Relaxed structures: P-43m Cu3NbS4(110) on R-3m GeSb2Te4(0001)

3 cells of Cu3NbS4(110) on 8 of GeSb2Te4(0001), with [1-10] along [10-10]; the film is strained by +4.3% and −4.2% in the plane and +0.5% along its normal. The learned potential PET-MAD placed the film on the substrate, for up to three pairs of terminations. DFT then relaxed up to 6 Å on each side of the interface, with the rest of the substrate held and the rest of the film rigid, and the same atoms of each slab alone.

The interface (45 Cu, 16 Ge, 15 Nb, 60 S, 32 Sb and 64 Te atoms), relaxed in r2SCAN+rVV10:
232
Lattice="0 7.3783 0 -17.0393 0 0 0 0 60.48" pbc="T T F"
Te -17.037 2.46 7.157
Te -12.777 2.46 7.157
Te -8.518 2.46 7.157
Te -4.258 2.46 7.157
Te -14.908 6.149 7.157
Te -10.648 6.149 7.157
Te -6.388 6.149 7.157
Te -2.128 6.149 7.157
Sb -14.904 1.232 8.856
Sb -10.644 1.232 8.856
Sb -6.384 1.232 8.856
Sb -2.124 1.232 8.856
Sb -17.034 4.921 8.856
Sb -12.774 4.921 8.856
Sb -8.514 4.921 8.856
Sb -4.254 4.921 8.856
Te -12.778 0.002 10.866
Te -8.518 0.002 10.866
Te -4.258 0.002 10.866
Te 0.001 0.002 10.866
Te -14.908 3.692 10.866
Te -10.648 3.692 10.866
Te -6.388 3.692 10.866
Te -2.129 3.692 10.866
Ge -12.78 2.459 12.523
Ge -8.52 2.459 12.523
Ge -4.26 2.459 12.523
Ge 0 2.459 12.523
Ge -14.909 6.149 12.523
Ge -10.65 6.149 12.523
Ge -6.39 6.149 12.523
Ge -2.13 6.149 12.523
Te -14.909 1.23 14.212
Te -10.65 1.23 14.212
Te -6.39 1.23 14.212
Te -2.13 1.23 14.212
Te -12.78 4.919 14.212
Te -8.52 4.919 14.212
Te -4.26 4.919 14.212
Te 0 4.919 14.212
Sb -12.78 0 16.22
Sb -8.52 0 16.22
Sb -4.26 0 16.22
Sb 0 0 16.22
Sb -14.909 3.689 16.22
Sb -10.65 3.689 16.22
Sb -6.39 3.689 16.22
Sb -2.13 3.689 16.22
Te -12.78 2.459 17.92
Te -8.52 2.459 17.92
Te -4.26 2.459 17.92
Te 0 2.459 17.92
Te -14.909 6.149 17.92
Te -10.65 6.149 17.92
Te -6.39 6.149 17.92
Te -2.13 6.149 17.92
Te -14.909 1.23 20.876
Te -10.65 1.23 20.876
Te -6.39 1.23 20.876
Te -2.13 1.23 20.876
Te -12.78 4.919 20.876
Te -8.52 4.919 20.876
Te -4.26 4.919 20.876
Te 0 4.919 20.876
Sb -12.78 0 22.576
Sb -8.52 0 22.576
Sb -4.26 0 22.576
Sb 0 0 22.576
Sb -14.909 3.689 22.576
Sb -10.65 3.689 22.576
Sb -6.39 3.689 22.576
Sb -2.13 3.689 22.576
Te -12.78 2.459 24.584
Te -8.52 2.459 24.584
Te -4.26 2.459 24.584
Te 0 2.459 24.584
Te -14.909 6.149 24.584
Te -10.65 6.149 24.584
Te -6.39 6.149 24.584
Te -2.13 6.149 24.584
Ge -14.909 1.23 26.273
Ge -10.65 1.23 26.273
Ge -6.39 1.23 26.273
Ge -2.13 1.23 26.273
Ge -12.78 4.919 26.273
Ge -8.52 4.919 26.273
Ge -4.26 4.919 26.273
Ge 0 4.919 26.273
Te -8.502 0.024 27.907
Te -12.786 0.053 27.949
Te -6.381 3.662 27.9
Te -2.141 3.663 27.902
Te -14.916 3.698 27.973
Te -10.654 3.701 27.965
Te -4.25 7.362 27.95
Te -0.015 7.359 28.041
Sb -2.175 6.226 29.906
Sb -14.912 6.301 29.925
Sb -8.517 2.443 29.965
Sb -4.308 2.396 29.963
Sb -12.742 2.497 30.016
Sb -0.018 2.486 29.983
Sb -6.429 6.106 29.959
Sb -10.581 6.205 29.965
Te -6.386 1.121 31.623
Te -2.177 1.158 31.632
Te -16.996 5.035 31.637
Te -14.966 1.276 31.667
Te -10.592 1.257 31.687
Te -4.378 4.893 31.735
Te -12.641 5.04 31.703
Te -8.562 4.969 31.662
Cu -11.721 4.33 33.948
Cu -5.489 4.444 33.952
S -12.995 2.456 34.129
S -7.235 2.98 34.094
Cu -0.004 4.523 34.076
S -1.633 2.957 34.16
S -10.292 4.528 35.73
Nb -11.498 2.518 35.872
Nb -0.146 2.592 35.891
Nb -5.812 2.651 35.892
Cu -8.67 2.779 35.948
S -15.755 4.455 35.93
S -15.815 0.752 35.952
S -9.969 0.829 36.036
S -4.409 0.841 35.969
Cu -14.345 2.543 36.016
S -4.417 4.53 35.976
Cu -2.985 2.695 36.056
S -12.803 2.603 37.793
S -1.442 2.619 37.818
S -7.16 2.655 37.779
Cu -11.463 4.474 37.79
Cu -11.341 0.803 37.901
Cu -5.722 0.819 37.876
Cu -0.035 0.783 37.878
Cu -0.045 4.444 37.858
Cu -5.758 4.463 37.875
S -12.822 6.336 37.95
S -7.149 6.332 37.956
S -1.464 6.303 37.953
S -15.751 0.782 39.817
S -10.071 0.782 39.817
S -4.391 0.782 39.817
S -15.757 4.451 39.817
S -10.077 4.451 39.817
S -4.398 4.451 39.817
Cu -14.293 6.303 39.819
Nb -11.456 6.307 39.815
Cu -8.613 6.303 39.819
Nb -5.776 6.307 39.815
Cu -2.933 6.303 39.819
Nb -0.096 6.307 39.815
S -12.82 6.307 41.683
S -7.14 6.307 41.683
S -1.46 6.307 41.683
Cu -11.407 0.773 41.75
Cu -5.728 0.773 41.75
Cu -0.048 0.773 41.75
S -12.818 2.617 41.82
S -7.138 2.617 41.82
S -1.458 2.617 41.82
Cu -11.408 4.463 41.753
Cu -5.728 4.463 41.753
Cu -0.048 4.463 41.753
S -15.757 0.761 43.689
S -10.077 0.761 43.689
S -4.398 0.761 43.689
Cu -14.293 2.614 43.69
Nb -11.456 2.618 43.687
Cu -8.613 2.614 43.69
Nb -5.776 2.618 43.687
Cu -2.933 2.614 43.69
Nb -0.096 2.618 43.687
S -15.751 4.471 43.688
S -10.071 4.471 43.688
S -4.391 4.471 43.688
Cu -11.408 0.773 45.625
Cu -5.728 0.773 45.625
Cu -0.048 0.773 45.625
S -12.82 2.618 45.554
S -7.14 2.618 45.554
S -1.46 2.618 45.554
Cu -11.407 4.462 45.622
Cu -5.728 4.462 45.622
Cu -0.048 4.462 45.622
S -12.818 6.306 45.692
S -7.138 6.306 45.692
S -1.458 6.306 45.692
S -15.751 0.782 47.56
S -10.071 0.782 47.56
S -4.391 0.782 47.56
S -15.757 4.451 47.56
S -10.077 4.451 47.56
S -4.398 4.451 47.56
Cu -14.293 6.303 47.562
Nb -11.456 6.307 47.559
Cu -8.613 6.303 47.562
Nb -5.776 6.307 47.559
Cu -2.933 6.303 47.562
Nb -0.096 6.307 47.559
S -12.82 6.3 49.42
S -7.141 6.3 49.42
S -1.461 6.3 49.42
Cu -17.015 0.767 49.546
Cu -11.335 0.767 49.546
Cu -5.656 0.767 49.546
Cu -11.456 4.401 49.468
Cu -5.776 4.401 49.468
Cu -0.096 4.401 49.468
S -12.796 2.558 49.649
S -7.116 2.558 49.649
S -1.437 2.558 49.649
S -15.761 4.538 51.318
S -10.081 4.538 51.318
S -4.401 4.538 51.318
S -15.715 0.833 51.46
S -10.036 0.833 51.46
S -4.356 0.833 51.46
Nb -11.456 2.622 51.542
Nb -5.776 2.622 51.542
Nb -0.096 2.622 51.542
Cu -14.292 2.707 51.455
Cu -8.612 2.707 51.455
Cu -2.932 2.707 51.455
Cu -11.68 4.806 52.845
Cu -6 4.806 52.845
Cu -0.32 4.806 52.845
S -12.924 3.034 53.326
S -7.244 3.034 53.326
S -1.564 3.034 53.326

The strained slab of P-43m Cu3NbS4(110) alone (45 Cu, 15 Nb and 60 S atoms), relaxed in r2SCAN+rVV10:
120
Lattice="0 7.3783 0 -17.0393 0 0 0 0 33.6" pbc="T T F"
S -12.93 3.054 7.174
S -7.25 3.053 7.174
S -1.57 3.052 7.173
Cu -11.653 4.797 7.63
Cu -5.974 4.796 7.63
Cu -0.295 4.796 7.629
S -15.709 0.829 9.017
S -10.03 0.829 9.017
S -4.35 0.829 9.017
Nb -11.464 2.62 8.956
Nb -5.785 2.62 8.956
Nb -0.105 2.62 8.956
Cu -14.299 2.711 9.053
Cu -8.619 2.71 9.053
Cu -2.939 2.71 9.053
S -15.77 4.54 9.177
S -10.089 4.539 9.178
S -4.41 4.539 9.177
Cu -17.014 0.767 10.933
Cu -11.334 0.767 10.933
Cu -5.654 0.767 10.933
S -12.802 2.559 10.86
S -7.123 2.559 10.86
S -1.443 2.559 10.86
Cu -11.455 4.393 11.022
Cu -5.775 4.393 11.021
Cu -0.096 4.393 11.021
S -12.819 6.299 11.063
S -7.14 6.299 11.063
S -1.46 6.299 11.064
S -15.752 0.782 12.93
S -10.072 0.782 12.93
S -4.392 0.782 12.93
S -15.758 4.452 12.93
S -10.079 4.452 12.93
S -4.399 4.452 12.93
Cu -14.294 6.304 12.932
Nb -11.457 6.308 12.928
Cu -8.614 6.304 12.932
Nb -5.777 6.308 12.928
Cu -2.934 6.304 12.932
Nb -0.097 6.308 12.928
S -12.821 6.308 14.796
S -7.141 6.308 14.796
S -1.461 6.308 14.796
Cu -11.409 0.774 14.863
Cu -5.729 0.774 14.863
Cu -0.049 0.774 14.863
S -12.819 2.618 14.933
S -7.139 2.618 14.933
S -1.46 2.618 14.933
Cu -11.409 4.463 14.867
Cu -5.729 4.463 14.867
Cu -0.049 4.463 14.867
S -15.758 0.762 16.802
S -10.079 0.762 16.802
S -4.399 0.762 16.802
Cu -14.294 2.615 16.803
Nb -11.457 2.619 16.8
Cu -8.614 2.615 16.803
Nb -5.777 2.619 16.8
Cu -2.934 2.615 16.803
Nb -0.097 2.619 16.8
S -15.752 4.472 16.802
S -10.072 4.472 16.802
S -4.392 4.472 16.802
Cu -11.409 0.774 18.738
Cu -5.729 0.774 18.738
Cu -0.049 0.774 18.738
S -12.821 2.618 18.667
S -7.141 2.618 18.667
S -1.461 2.618 18.667
Cu -11.409 4.463 18.735
Cu -5.729 4.463 18.735
Cu -0.049 4.463 18.735
S -12.819 6.307 18.805
S -7.139 6.307 18.805
S -1.46 6.307 18.805
S -15.752 0.782 20.673
S -10.072 0.782 20.673
S -4.392 0.782 20.673
S -15.758 4.452 20.673
S -10.079 4.452 20.673
S -4.399 4.452 20.673
Cu -14.294 6.304 20.675
Nb -11.457 6.308 20.672
Cu -8.614 6.304 20.675
Nb -5.777 6.308 20.672
Cu -2.934 6.304 20.675
Nb -0.097 6.308 20.672
S -12.821 6.301 22.533
S -7.142 6.301 22.533
S -1.462 6.301 22.533
Cu -11.457 4.402 22.581
Cu -5.777 4.402 22.581
Cu -0.097 4.402 22.581
Cu -17.016 0.767 22.66
Cu -11.337 0.767 22.66
Cu -5.657 0.767 22.66
S -12.797 2.558 22.762
S -7.117 2.558 22.762
S -1.438 2.558 22.762
S -15.762 4.539 24.431
S -10.082 4.539 24.431
S -4.402 4.539 24.431
S -15.716 0.834 24.573
S -10.037 0.834 24.573
S -4.357 0.834 24.573
Cu -14.293 2.708 24.568
Cu -8.613 2.708 24.568
Cu -2.933 2.708 24.568
Nb -11.457 2.623 24.655
Nb -5.777 2.623 24.655
Nb -0.097 2.623 24.655
Cu -11.681 4.807 25.958
Cu -6.001 4.807 25.958
Cu -0.321 4.807 25.958
S -12.925 3.034 26.439
S -7.245 3.034 26.439
S -1.565 3.034 26.439
